Relaxed structures: PdCu19

The amount of Li in PdCu19 was varied, by putting it in place of one Cu atom (site 3 of 8) in cells of 40 and 20 atoms. In each cell the atoms and the lattice relaxed.

PdCu19 (P4/mmm), relaxed in PBEsol (doubtful: the k-mesh, or the interpolation on it, may be too coarse):
{"group": "P4/mmm", "cell": {"a": 3.601, "c": 17.726}, "sites": [["Cu", "1c", 0.5, 0.5, 0], ["Cu", "2e", 0, 0.5, 0.5], ["Cu", "2g", 0, 0, 0.2034], ["Cu", "2g", 0, 0, 0.4011], ["Cu", "2h", 0.5, 0.5, 0.2036], ["Cu", "2h", 0.5, 0.5, 0.4011], ["Cu", "4i", 0, 0.5, 0.1049], ["Cu", "4i", 0, 0.5, 0.3024], ["Pd", "1a", 0, 0, 0]]}

PdCu19 (P4/mmm), relaxed in HSE06:
{"group": "P4/mmm", "cell": {"a": 3.665, "c": 18.092}, "sites": [["Cu", "1c", 0.5, 0.5, 0], ["Cu", "2e", 0, 0.5, 0.5], ["Cu", "2g", 0, 0, 0.2027], ["Cu", "2g", 0, 0, 0.4009], ["Cu", "2h", 0.5, 0.5, 0.2031], ["Cu", "2h", 0.5, 0.5, 0.401], ["Cu", "4i", 0, 0.5, 0.1041], ["Cu", "4i", 0, 0.5, 0.302], ["Pd", "1a", 0, 0, 0]]}

Li substituting for Cu (site 3 of 8) in PdCu19 (P4/mmm), 2.63% Li, relaxed in r2SCAN (doubtful: differences from other cells or methods may come from unequal k-meshes, smearings or other settings):
{"group": "I4mm", "cell": {"a": 5.106, "c": 35.728}, "sites": [["Cu", "2a", 0, 0, 0.2002], ["Cu", "2a", 0, 0, 0.2995], ["Cu", "2a", 0, 0, 0.3982], ["Cu", "2a", 0, 0, 0.6018], ["Cu", "2a", 0, 0, 0.7014], ["Cu", "2a", 0, 0, 0.7994], ["Cu", "2a", 0, 0, 0.898], ["Cu", "4b", 0, 0.5, 0.1019], ["Cu", "4b", 0, 0.5, 0.2007], ["Cu", "4b", 0, 0.5, 0.2994], ["Cu", "4b", 0, 0.5, 0.398], ["Cu", "4b", 0, 0.5, 0.4999], ["Cu", "8c", 0.2485, 0.2485, 0.6516], ["Cu", "8c", 0.2486, 0.2486, 0.5523], ["Cu", "8c", 0.2491, 0.2491, 0.9473], ["Cu", "8c", 0.2494, 0.2494, 0.2501], ["Cu", "8c", 0.2499, 0.2499, 0.3488], ["Li", "2a", 0, 0, 0.1019], ["Pd", "2a", 0, 0, 0.0004], ["Pd", "2a", 0, 0, 0.4992]]}

Li substituting for Cu (site 3 of 8) in PdCu19 (P4/mmm), 2.63% Li, relaxed in PBEsol (doubtful: differences from other cells or methods may come from unequal k-meshes, smearings or other settings):
{"group": "I4mm", "cell": {"a": 5.086, "c": 35.596}, "sites": [["Cu", "2a", 0, 0, 0.2001], ["Cu", "2a", 0, 0, 0.2996], ["Cu", "2a", 0, 0, 0.3983], ["Cu", "2a", 0, 0, 0.6017], ["Cu", "2a", 0, 0, 0.7013], ["Cu", "2a", 0, 0, 0.7995], ["Cu", "2a", 0, 0, 0.8982], ["Cu", "4b", 0, 0.5, 0.1018], ["Cu", "4b", 0, 0.5, 0.2007], ["Cu", "4b", 0, 0.5, 0.2995], ["Cu", "4b", 0, 0.5, 0.3981], ["Cu", "4b", 0, 0.5, 0.4999], ["Cu", "8c", 0.2486, 0.2486, 0.6514], ["Cu", "8c", 0.2488, 0.2488, 0.5522], ["Cu", "8c", 0.2492, 0.2492, 0.9475], ["Cu", "8c", 0.2494, 0.2494, 0.2501], ["Cu", "8c", 0.2499, 0.2499, 0.3488], ["Li", "2a", 0, 0, 0.1017], ["Pd", "2a", 0, 0, 0.0004], ["Pd", "2a", 0, 0, 0.4992]]}

Li substituting for Cu (site 3 of 8) in PdCu19 (P4/mmm), 5.26% Li, relaxed in r2SCAN (doubtful: the k-mesh, or the interpolation on it, may be too coarse):
20
Lattice="3.6158 0 0 0 3.6158 0 0 0 17.8421" pbc="T T T"
Cu 1.808 0 1.856
Cu 0 1.808 1.856
Li 0 0 3.635
Cu 1.808 1.808 3.634
Cu 1.808 0 5.421
Cu 0 1.808 5.421
Cu 0 0 7.177
Cu 1.808 1.808 7.167
Cu 1.808 0 8.931
Cu 0 1.808 8.931
Cu 0 0 10.691
Cu 1.808 1.808 10.685
Cu 1.808 0 12.444
Cu 0 1.808 12.444
Cu 0 0 14.203
Cu 1.808 1.808 14.2
Cu 1.808 0 15.955
Cu 0 1.808 15.955
Pd 0 0 17.823
Cu 1.808 1.808 17.836

Li substituting for Cu (site 3 of 8) in PdCu19 (P4/mmm), 5.26% Li, relaxed in PBEsol (doubtful: the k-mesh, or the interpolation on it, may be too coarse):
20
Lattice="3.6003 0 0 0 3.6003 0 0 0 17.7757" pbc="T T T"
Cu 1.8 0 1.847
Cu 0 1.8 1.847
Li 0 0 3.617
Cu 1.8 1.8 3.617
Cu 1.8 0 5.395
Cu 0 1.8 5.395
Cu 0 0 7.145
Cu 1.8 1.8 7.137
Cu 1.8 0 8.896
Cu 0 1.8 8.896
Cu 1.8 1.8 10.647
Cu 0 0 10.651
Cu 1.8 0 12.401
Cu 0 1.8 12.401
Cu 0 0 14.155
Cu 1.8 1.8 14.152
Cu 1.8 0 15.902
Cu 0 1.8 15.902
Pd 0 0 17.759
Cu 1.8 1.8 17.771

Li substituting for Cu (site 3 of 8) in PdCu19 (P4/mmm), 5.26% Li, relaxed in HSE06:
20
Lattice="3.6662 0 0 0 3.6662 0 0 0 18.1553" pbc="T T T"
Cu 1.833 0 1.86
Cu 0 1.833 1.86
Li 0 0 3.679
Cu 1.833 1.833 3.682
Cu 1.833 0 5.51
Cu 0 1.833 5.51
Cu 0 0 7.302
Cu 1.833 1.833 7.289
Cu 1.833 0 9.09
Cu 0 1.833 9.09
Cu 0 0 10.887
Cu 1.833 1.833 10.88
Cu 1.833 0 12.676
Cu 0 1.833 12.676
Cu 0 0 14.469
Cu 1.833 1.833 14.463
Cu 1.833 0 16.254
Cu 0 1.833 16.254
Pd 0 0 18.13
Cu 1.833 1.833 18.144
